Relaxed structures from a DFT study of the Al vacancy at the 1/2⟨110⟩ edge dislocation in Al (Fm-3m)

They can include metastable forms and reference structures, such as a clean host or a free molecule. Learned potentials proposed many of the starting structures, and made any amorphous part.

The defect in the dipole's cell (Al743), relaxed in PBEsol with the first 504 atoms held:
743
Lattice="44.2214 0 0 0.0733 27.8419 2.4589 0 0 9.8355" pbc="T T T"
Al 5.705 1.381 0.748
Al 17.616 1.38 0.744
Al 8.663 1.494 0.717
Al 11.652 1.538 0.703
Al 14.649 1.497 0.713
Al 38.201 0.826 0.834
Al 41.128 0.952 0.814
Al 23.516 1.069 0.798
Al 44.054 1.094 0.795
Al 2.763 1.239 0.775
Al 20.571 1.227 0.774
Al 29.549 7.71 0.784
Al 32.38 7.662 0.786
Al 35.214 7.672 0.785
Al 38.047 7.735 0.78
Al 26.724 7.805 0.781
Al 40.875 7.838 0.775
Al 23.913 7.932 0.781
Al 43.688 7.966 0.775
Al 2.254 8.104 0.787
Al 21.132 8.079 0.795
Al 18.395 8.247 0.841
Al 4.997 8.258 0.827
Al 7.69 8.405 0.917
Al 15.707 8.394 0.939
Al 10.361 8.413 1.019
Al 13.035 8.398 1.031
Al 7.086 3.719 1.524
Al 16.238 3.718 1.517
Al 10.112 3.793 1.476
Al 13.195 3.79 1.47
Al 33.798 3.027 1.644
Al 27.994 3.139 1.628
Al 30.898 3.052 1.641
Al 36.697 3.073 1.636
Al 39.597 3.172 1.621
Al 25.085 3.265 1.61
Al 42.499 3.298 1.605
Al 1.188 3.435 1.587
Al 22.164 3.411 1.589
Al 4.118 3.578 1.564
Al 19.221 3.568 1.561
Al 39.405 10.11 1.591
Al 42.198 10.234 1.595
Al 0.751 10.38 1.605
Al 22.637 10.352 1.61
Al 3.505 10.539 1.625
Al 19.889 10.521 1.634
Al 0.529 17.454 1.637
Al 3.306 17.599 1.646
Al 6.101 17.719 1.649
Al 17.312 17.719 1.646
Al 8.904 17.8 1.65
Al 11.71 17.828 1.65
Al 14.514 17.8 1.649
Al 6.241 10.697 1.658
Al 17.155 10.689 1.668
Al 8.977 10.79 1.696
Al 11.7 10.8 1.716
Al 14.421 10.78 1.704
Al 11.655 6.036 2.095
Al 8.524 6.027 2.199
Al 14.783 6.018 2.173
Al 5.454 5.922 2.335
Al 17.883 5.912 2.322
Al 32.364 5.342 2.441
Al 29.497 5.393 2.436
Al 35.23 5.352 2.439
Al 38.097 5.42 2.431
Al 26.625 5.492 2.425
Al 40.967 5.527 2.42
Al 23.745 5.62 2.411
Al 43.842 5.652 2.407
Al 2.512 5.784 2.388
Al 20.845 5.761 2.386
Al 40.745 12.508 2.413
Al 43.51 12.657 2.426
Al 2.047 12.819 2.445
Al 21.346 12.799 2.448
Al 1.468 26.739 2.443
Al 22.008 26.727 2.445
Al 4.394 26.88 2.424
Al 19.069 26.879 2.423
Al 7.321 27.003 2.404
Al 16.133 27.007 2.401
Al 4.802 12.976 2.467
Al 18.598 12.964 2.473
Al 7.563 13.094 2.491
Al 10.326 13.146 2.512
Al 13.083 13.143 2.515
Al 15.841 13.085 2.497
Al 43.249 19.729 2.456
Al 1.818 19.867 2.466
Al 4.633 19.992 2.464
Al 18.784 19.995 2.46
Al 7.463 20.091 2.46
Al 10.297 20.148 2.455
Al 13.13 20.15 2.454
Al 15.961 20.096 2.456
Al 42.76 26.595 2.463
Al 22.045 1.147 3.245
Al 1.297 1.166 3.244
Al 4.233 1.311 3.221
Al 19.095 1.305 3.219
Al 7.181 1.444 3.191
Al 16.135 1.446 3.186
Al 10.153 1.526 3.166
Al 13.155 1.528 3.164
Al 30.964 7.679 3.245
Al 33.797 7.66 3.245
Al 36.631 7.697 3.241
Al 28.135 7.753 3.241
Al 39.463 7.782 3.236
Al 25.316 7.866 3.239
Al 42.284 7.9 3.233
Al 0.865 8.034 3.237
Al 22.517 8.003 3.244
Al 42.077 14.936 3.246
Al 39.665 0.886 3.283
Al 42.591 1.023 3.263
Al 3.632 8.179 3.261
Al 19.757 8.16 3.271
Al 6.349 8.34 3.325
Al 17.047 8.333 3.343
Al 0.611 15.098 3.266
Al 20.027 15.244 3.281
Al 3.373 15.255 3.282
Al 6.145 15.385 3.292
Al 17.263 15.379 3.293
Al 8.927 15.467 3.3
Al 11.709 15.494 3.305
Al 14.488 15.464 3.302
Al 0.233 22.114 3.297
Al 3.112 22.243 3.283
Al 5.983 22.359 3.272
Al 8.851 22.444 3.263
Al 14.583 22.448 3.261
Al 17.453 22.364 3.269
Al 11.717 22.477 3.258
Al 9.027 8.428 3.433
Al 11.697 8.394 3.499
Al 14.37 8.41 3.452
Al 11.652 3.796 3.923
Al 2.65 3.506 4.036
Al 20.697 3.488 4.035
Al 17.735 3.647 4
Al 5.596 3.651 4.005
Al 8.59 3.769 3.958
Al 14.726 3.768 3.95
Al 38.005 10.061 4.05
Al 32.348 3.03 4.102
Al 35.247 3.042 4.1
Al 29.447 3.089 4.094
Al 38.147 3.118 4.088
Al 26.541 3.199 4.078
Al 41.047 3.233 4.072
Al 23.627 3.337 4.059
Al 43.952 3.366 4.055
Al 40.803 10.168 4.051
Al 24.019 10.274 4.062
Al 43.587 10.305 4.057
Al 21.261 10.434 4.079
Al 2.13 10.458 4.072
Al 4.874 10.62 4.099
Al 18.521 10.609 4.109
Al 15.787 10.747 4.146
Al 7.609 10.757 4.136
Al 43.371 17.377 4.088
Al 1.915 17.529 4.102
Al 4.702 17.663 4.107
Al 18.706 17.662 4.103
Al 7.502 17.765 4.108
Al 10.307 17.821 4.109
Al 13.113 17.821 4.108
Al 15.914 17.766 4.107
Al 42.873 24.327 4.119
Al 1.567 24.467 4.101
Al 4.472 24.598 4.084
Al 18.979 24.6 4.082
Al 7.372 24.71 4.068
Al 16.072 24.715 4.065
Al 10.271 24.779 4.057
Al 13.17 24.782 4.056
Al 10.341 10.801 4.169
Al 13.059 10.794 4.173
Al 10.096 6.039 4.586
Al 13.213 6.032 4.57
Al 6.968 5.985 4.738
Al 16.353 5.978 4.715
Al 19.376 5.836 4.822
Al 3.973 5.853 4.828
Al 11.724 27.094 4.846
Al 33.797 5.339 4.899
Al 28.062 5.438 4.89
Al 30.931 5.361 4.898
Al 36.663 5.38 4.894
Al 39.532 5.47 4.885
Al 25.187 5.554 4.878
Al 42.403 5.588 4.873
Al 1.063 5.718 4.858
Al 22.299 5.689 4.859
Al 42.129 12.58 4.878
Al 0.669 12.738 4.894
Al 3.424 12.899 4.914
Al 19.973 12.884 4.919
Al 6.181 13.042 4.938
Al 17.221 13.032 4.944
Al 0.419 19.799 4.922
Al 3.223 19.931 4.925
Al 6.047 20.046 4.921
Al 17.374 20.05 4.917
Al 8.88 20.126 4.916
Al 14.546 20.129 4.914
Al 11.713 20.156 4.913
Al 41.292 26.522 4.933
Al 44.226 26.667 4.911
Al 2.931 26.811 4.892
Al 20.538 26.804 4.893
Al 5.857 26.946 4.872
Al 17.601 26.947 4.871
Al 8.787 27.05 4.854
Al 14.664 27.054 4.852
Al 8.945 13.128 4.961
Al 14.462 13.121 4.967
Al 11.705 13.151 4.976
Al 8.663 1.494 5.635
Al 11.652 1.538 5.621
Al 14.649 1.497 5.631
Al 41.128 0.952 5.732
Al 23.516 1.069 5.716
Al 44.054 1.094 5.713
Al 2.763 1.239 5.692
Al 20.571 1.227 5.692
Al 5.705 1.381 5.666
Al 17.616 1.38 5.662
Al 29.549 7.71 5.702
Al 32.38 7.662 5.704
Al 35.214 7.672 5.702
Al 38.047 7.735 5.698
Al 26.724 7.805 5.698
Al 40.875 7.838 5.693
Al 23.913 7.932 5.698
Al 43.688 7.966 5.693
Al 2.254 8.104 5.704
Al 21.132 8.079 5.712
Al 4.997 8.258 5.745
Al 43.454 15.017 5.716
Al 1.99 15.178 5.734
Al 4.758 15.325 5.746
Al 18.647 15.317 5.747
Al 1.674 22.179 5.749
Al 4.548 22.304 5.736
Al 18.89 22.308 5.734
Al 7.418 22.407 5.726
Al 16.018 22.412 5.723
Al 10.284 22.468 5.719
Al 13.15 22.47 5.718
Al 38.201 0.826 5.752
Al 18.395 8.247 5.759
Al 7.69 8.405 5.835
Al 7.536 15.433 5.756
Al 15.876 15.428 5.757
Al 10.318 15.488 5.762
Al 13.099 15.486 5.763
Al 43.008 22.048 5.767
Al 10.361 8.413 5.937
Al 13.035 8.397 5.948
Al 15.707 8.394 5.856
Al 7.086 3.719 6.442
Al 16.238 3.718 6.435
Al 10.112 3.792 6.393
Al 13.195 3.789 6.388
Al 27.994 3.139 6.546
Al 39.597 3.172 6.539
Al 25.085 3.265 6.528
Al 42.499 3.298 6.522
Al 1.188 3.435 6.505
Al 22.164 3.411 6.507
Al 4.118 3.578 6.481
Al 19.221 3.568 6.479
Al 39.405 10.11 6.509
Al 42.198 10.234 6.512
Al 0.751 10.38 6.522
Al 22.637 10.352 6.528
Al 3.505 10.539 6.543
Al 20.435 24.532 6.55
Al 5.922 24.658 6.534
Al 17.525 24.662 6.532
Al 8.822 24.752 6.52
Al 11.72 24.79 6.514
Al 14.621 24.756 6.518
Al 33.798 3.027 6.561
Al 30.898 3.052 6.558
Al 36.697 3.073 6.554
Al 19.889 10.521 6.552
Al 6.241 10.697 6.576
Al 17.155 10.689 6.586
Al 8.977 10.79 6.614
Al 11.7 10.8 6.634
Al 14.421 10.78 6.622
Al 0.529 17.454 6.555
Al 3.306 17.599 6.564
Al 6.101 17.719 6.567
Al 17.312 17.719 6.564
Al 8.904 17.8 6.567
Al 11.71 17.828 6.567
Al 14.514 17.8 6.566
Al 41.407 24.255 6.591
Al 0.112 24.398 6.568
Al 3.02 24.534 6.551
Al 11.655 6.036 7.013
Al 8.525 6.027 7.116
Al 14.782 6.018 7.09
Al 17.883 5.912 7.24
Al 38.097 5.42 7.349
Al 26.625 5.492 7.343
Al 40.967 5.527 7.338
Al 23.745 5.62 7.328
Al 43.842 5.652 7.325
Al 2.512 5.784 7.306
Al 20.845 5.761 7.304
Al 5.454 5.922 7.253
Al 40.745 12.508 7.331
Al 43.51 12.657 7.344
Al 4.394 26.88 7.342
Al 19.069 26.879 7.341
Al 7.321 27.003 7.321
Al 16.133 27.007 7.319
Al 10.255 27.081 7.307
Al 13.195 27.084 7.307
Al 32.364 5.342 7.358
Al 29.497 5.393 7.354
Al 35.23 5.352 7.356
Al 2.047 12.819 7.362
Al 21.346 12.799 7.365
Al 4.802 12.976 7.385
Al 18.598 12.964 7.391
Al 7.563 13.094 7.408
Al 10.326 13.146 7.43
Al 13.083 13.143 7.433
Al 15.841 13.085 7.415
Al 43.249 19.729 7.374
Al 1.818 19.867 7.383
Al 4.633 19.992 7.382
Al 18.784 19.995 7.377
Al 7.463 20.091 7.377
Al 10.297 20.148 7.373
Al 13.13 20.15 7.372
Al 15.961 20.096 7.374
Al 42.76 26.595 7.38
Al 1.468 26.739 7.361
Al 22.008 26.727 7.363
Al 4.233 1.311 8.139
Al 19.095 1.305 8.136
Al 7.181 1.444 8.108
Al 16.135 1.446 8.104
Al 10.153 1.526 8.083
Al 13.154 1.528 8.081
Al 39.665 0.886 8.2
Al 42.591 1.023 8.18
Al 22.045 1.147 8.163
Al 1.297 1.166 8.161
Al 30.964 7.68 8.162
Al 33.797 7.66 8.162
Al 36.631 7.697 8.159
Al 28.135 7.753 8.158
Al 39.463 7.782 8.153
Al 25.316 7.866 8.156
Al 42.284 7.9 8.15
Al 0.865 8.034 8.155
Al 22.518 8.003 8.161
Al 3.632 8.179 8.178
Al 19.757 8.159 8.188
Al 6.349 8.34 8.242
Al 42.077 14.936 8.164
Al 0.611 15.098 8.184
Al 20.027 15.244 8.198
Al 3.373 15.255 8.199
Al 6.145 15.385 8.21
Al 17.263 15.379 8.211
Al 8.927 15.467 8.218
Al 11.709 15.494 8.223
Al 14.488 15.464 8.22
Al 0.233 22.114 8.215
Al 3.112 22.243 8.201
Al 5.983 22.359 8.19
Al 8.851 22.444 8.18
Al 14.583 22.448 8.178
Al 17.453 22.364 8.187
Al 11.717 22.477 8.176
Al 17.047 8.334 8.26
Al 9.026 8.428 8.35
Al 11.697 8.394 8.416
Al 14.37 8.41 8.369
Al 11.652 3.796 8.841
Al 17.735 3.647 8.917
Al 5.597 3.651 8.922
Al 8.59 3.769 8.875
Al 14.726 3.768 8.867
Al 32.348 3.03 9.02
Al 35.247 3.042 9.017
Al 29.447 3.089 9.011
Al 38.147 3.118 9.005
Al 26.541 3.199 8.996
Al 41.047 3.233 8.989
Al 23.627 3.337 8.976
Al 43.952 3.366 8.972
Al 2.649 3.506 8.953
Al 20.697 3.488 8.953
Al 38.005 10.061 8.967
Al 40.803 10.168 8.969
Al 24.019 10.274 8.979
Al 43.587 10.305 8.975
Al 21.261 10.434 8.996
Al 2.13 10.458 8.99
Al 4.874 10.62 9.017
Al 18.522 10.609 9.026
Al 43.371 17.377 9.005
Al 1.915 17.529 9.019
Al 4.702 17.663 9.024
Al 18.706 17.662 9.021
Al 7.502 17.765 9.025
Al 10.307 17.821 9.026
Al 13.113 17.821 9.025
Al 15.914 17.766 9.024
Al 42.874 24.327 9.037
Al 1.567 24.467 9.018
Al 4.472 24.598 9.001
Al 18.979 24.6 8.999
Al 7.372 24.71 8.985
Al 16.072 24.715 8.983
Al 10.271 24.779 8.975
Al 13.17 24.782 8.974
Al 15.787 10.747 9.063
Al 7.609 10.757 9.053
Al 10.341 10.801 9.086
Al 13.059 10.794 9.09
Al 10.095 6.039 9.503
Al 13.213 6.032 9.488
Al 16.352 5.978 9.631
Al 19.376 5.836 9.739
Al 3.973 5.853 9.745
Al 6.968 5.985 9.654
Al 33.797 5.339 9.816
Al 28.062 5.438 9.807
Al 30.931 5.361 9.815
Al 36.663 5.38 9.811
Al 39.532 5.47 9.802
Al 25.187 5.554 9.795
Al 42.403 5.588 9.79
Al 1.063 5.718 9.775
Al 22.299 5.689 9.777
Al 42.129 12.58 9.795
Al 0.669 12.738 9.811
Al 3.424 12.899 9.832
Al 19.973 12.884 9.837
Al 0.419 19.799 9.839
Al 3.223 19.932 9.842
Al 6.047 20.046 9.838
Al 17.374 20.05 9.834
Al 8.88 20.126 9.833
Al 14.546 20.129 9.831
Al 11.713 20.156 9.83
Al 44.226 26.667 9.828
Al 2.931 26.811 9.81
Al 20.538 26.804 9.81
Al 5.857 26.946 9.79
Al 17.601 26.948 9.788
Al 8.787 27.05 9.771
Al 11.724 27.094 9.764
Al 14.664 27.054 9.77
Al 6.181 13.042 9.855
Al 17.221 13.032 9.861
Al 8.945 13.128 9.878
Al 14.462 13.122 9.884
Al 11.705 13.151 9.893
Al 41.292 26.522 9.85
Al 43.454 15.017 10.633
Al 7.418 22.407 10.643
Al 16.018 22.412 10.64
Al 10.284 22.468 10.636
Al 13.15 22.47 10.635
Al 1.99 15.178 10.651
Al 4.758 15.325 10.664
Al 18.647 15.317 10.664
Al 7.536 15.433 10.673
Al 15.876 15.428 10.674
Al 10.318 15.488 10.68
Al 13.099 15.486 10.681
Al 43.008 22.048 10.684
Al 1.674 22.179 10.666
Al 4.548 22.304 10.654
Al 18.89 22.308 10.651
Al 17.525 24.662 11.449
Al 8.822 24.751 11.437
Al 11.72 24.79 11.431
Al 14.621 24.756 11.435
Al 41.407 24.255 11.508
Al 0.112 24.398 11.485
Al 3.02 24.534 11.468
Al 20.435 24.532 11.468
Al 5.922 24.658 11.452
Al 10.255 27.081 12.225
Al 13.195 27.084 12.224
Al 32.328 0.72 0.848
Al 35.262 0.732 0.845
Al 29.392 0.794 0.836
Al 26.459 0.915 0.816
Al 31.081 17.039 1.53
Al 33.786 17.024 1.522
Al 36.512 17.037 1.545
Al 30.991 10.009 1.592
Al 33.797 9.988 1.59
Al 36.604 10.024 1.59
Al 28.193 10.086 1.594
Al 25.405 10.205 1.598
Al 28.356 17.12 1.582
Al 39.252 17.142 1.584
Al 25.627 17.287 1.616
Al 41.993 17.3 1.617
Al 22.874 17.448 1.634
Al 20.101 17.596 1.643
Al 32.414 19.42 2.161
Al 35.102 19.398 2.208
Al 37.783 19.426 2.328
Al 32.405 12.325 2.396
Al 35.188 12.331 2.397
Al 29.626 12.379 2.404
Al 37.97 12.395 2.404
Al 26.854 12.486 2.415
Al 24.096 12.637 2.429
Al 29.802 19.369 2.362
Al 27.133 19.558 2.427
Al 40.49 19.581 2.418
Al 24.393 19.721 2.452
Al 21.603 19.864 2.463
Al 30.873 26.295 2.519
Al 33.859 26.251 2.521
Al 36.853 26.324 2.512
Al 27.92 26.405 2.486
Al 39.816 26.45 2.486
Al 24.953 26.57 2.467
Al 31.041 14.686 3.193
Al 33.801 14.659 3.186
Al 36.558 14.697 3.2
Al 28.281 14.771 3.221
Al 39.321 14.792 3.223
Al 25.532 14.923 3.244
Al 30.86 0.748 3.303
Al 33.796 0.716 3.308
Al 36.732 0.772 3.3
Al 27.923 0.852 3.287
Al 24.986 0.993 3.266
Al 22.784 15.086 3.265
Al 26.13 21.966 3.338
Al 41.551 21.98 3.322
Al 23.216 22.107 3.3
Al 20.328 22.243 3.283
Al 29.154 21.811 3.431
Al 38.569 21.844 3.393
Al 35.448 21.77 3.531
Al 32.296 21.762 3.581
Al 35.2 9.998 4.049
Al 29.718 17.042 4.033
Al 32.444 17.006 3.987
Al 35.156 17.015 3.989
Al 37.887 17.074 4.024
Al 29.591 10.04 4.052
Al 32.394 9.99 4.05
Al 26.797 10.139 4.055
Al 26.991 17.201 4.065
Al 40.622 17.218 4.061
Al 24.251 17.369 4.087
Al 21.49 17.524 4.1
Al 27.789 24.151 4.146
Al 39.929 24.182 4.144
Al 24.822 24.311 4.125
Al 21.894 24.459 4.101
Al 30.79 24.026 4.208
Al 33.872 24 4.215
Al 36.937 24.051 4.185
Al 33.791 19.416 4.635
Al 31.144 19.381 4.731
Al 36.456 19.389 4.73
Al 39.137 19.498 4.842
Al 31.015 12.341 4.858
Al 33.796 12.319 4.855
Al 28.239 12.425 4.868
Al 36.58 12.356 4.858
Al 39.359 12.445 4.867
Al 25.474 12.559 4.88
Al 22.721 12.717 4.897
Al 28.487 19.47 4.874
Al 25.772 19.645 4.907
Al 41.865 19.657 4.9
Al 23.004 19.794 4.923
Al 20.199 19.932 4.922
Al 26.43 26.493 4.935
Al 23.478 26.65 4.915
Al 32.368 26.268 4.987
Al 35.365 26.284 4.98
Al 29.39 26.355 4.967
Al 38.339 26.385 4.957
Al 32.42 14.661 5.646
Al 26.453 0.92 5.736
Al 29.662 14.714 5.67
Al 35.179 14.668 5.65
Al 37.941 14.734 5.67
Al 26.907 14.844 5.695
Al 40.699 14.86 5.694
Al 24.159 15.003 5.715
Al 21.409 15.167 5.734
Al 21.77 22.176 5.749
Al 32.328 0.721 5.768
Al 35.265 0.733 5.764
Al 29.392 0.791 5.756
Al 27.621 21.893 5.825
Al 40.076 21.911 5.806
Al 24.667 22.038 5.774
Al 37.018 21.795 5.927
Al 30.703 21.772 5.972
Al 33.884 21.765 6.036
Al 33.804 17.001 6.442
Al 30.992 10.009 6.511
Al 33.797 9.987 6.509
Al 36.602 10.025 6.509
Al 28.192 10.085 6.512
Al 25.407 10.207 6.516
Al 31.085 17.021 6.471
Al 36.524 17.032 6.463
Al 28.359 17.122 6.508
Al 39.256 17.14 6.504
Al 25.624 17.287 6.535
Al 41.995 17.298 6.535
Al 22.874 17.449 6.555
Al 20.101 17.596 6.561
Al 29.279 24.088 6.636
Al 38.44 24.113 6.62
Al 26.301 24.234 6.595
Al 23.355 24.386 6.571
Al 32.322 23.991 6.676
Al 35.413 24.017 6.667
Al 32.486 19.383 7.119
Al 35.137 19.397 7.14
Al 32.405 12.328 7.316
Al 35.185 12.336 7.316
Al 29.627 12.38 7.324
Al 37.969 12.396 7.322
Al 26.857 12.494 7.333
Al 24.097 12.637 7.347
Al 29.862 19.401 7.314
Al 37.797 19.427 7.258
Al 40.497 19.58 7.338
Al 27.152 19.565 7.352
Al 24.403 19.724 7.382
Al 21.605 19.865 7.383
Al 30.878 26.298 7.441
Al 33.863 26.26 7.447
Al 36.856 26.327 7.431
Al 27.907 26.421 7.414
Al 39.817 26.45 7.403
Al 24.953 26.571 7.384
Al 31.042 14.688 8.117
Al 33.79 14.676 8.109
Al 36.553 14.7 8.119
Al 28.29 14.787 8.144
Al 39.318 14.795 8.142
Al 30.859 0.749 8.223
Al 33.795 0.715 8.226
Al 27.926 0.85 8.204
Al 36.73 0.769 8.217
Al 24.986 0.993 8.185
Al 25.538 14.927 8.163
Al 22.786 15.088 8.183
Al 41.55 21.981 8.241
Al 23.215 22.108 8.218
Al 20.329 22.242 8.2
Al 29.144 21.835 8.336
Al 38.575 21.851 8.307
Al 26.138 21.97 8.25
Al 32.259 21.726 8.471
Al 35.435 21.78 8.464
Al 35.143 17.021 8.91
Al 32.416 17.06 8.917
Al 37.879 17.082 8.946
Al 29.591 10.04 8.969
Al 32.394 9.991 8.967
Al 35.2 10 8.968
Al 26.798 10.141 8.972
Al 29.737 17.093 8.953
Al 27.003 17.215 8.983
Al 40.62 17.221 8.98
Al 24.26 17.376 9.007
Al 21.492 17.525 9.017
Al 24.821 24.311 9.041
Al 21.892 24.459 9.02
Al 30.797 24.013 9.118
Al 33.848 23.985 9.14
Al 36.939 24.052 9.101
Al 27.786 24.153 9.081
Al 39.93 24.184 9.063
Al 33.658 19.433 9.558
Al 36.397 19.397 9.644
Al 31.016 12.342 9.777
Al 33.795 12.326 9.772
Al 28.24 12.43 9.784
Al 36.578 12.359 9.777
Al 39.358 12.448 9.784
Al 25.475 12.56 9.797
Al 22.722 12.718 9.814
Al 28.65 19.501 9.767
Al 39.115 19.504 9.759
Al 25.837 19.65 9.82
Al 41.857 19.658 9.82
Al 23.021 19.795 9.838
Al 20.203 19.931 9.839
Al 23.479 26.648 9.832
Al 29.394 26.345 9.887
Al 32.366 26.267 9.907
Al 35.36 26.277 9.898
Al 38.34 26.385 9.877
Al 26.429 26.492 9.857
Al 29.662 14.721 10.586
Al 32.421 14.672 10.565
Al 35.176 14.676 10.569
Al 37.939 14.737 10.588
Al 26.907 14.844 10.609
Al 40.699 14.861 10.61
Al 24.159 15.004 10.632
Al 21.408 15.167 10.65
Al 27.616 21.878 10.747
Al 40.075 21.911 10.724
Al 24.671 22.031 10.686
Al 21.771 22.175 10.667
Al 30.714 21.605 10.819
Al 37.025 21.79 10.834
Al 33.841 21.759 10.955
Al 29.316 24.03 11.538
Al 38.44 24.11 11.539
Al 26.301 24.229 11.514
Al 23.357 24.383 11.487
Al 32.286 23.971 11.588
Al 35.416 24.008 11.577
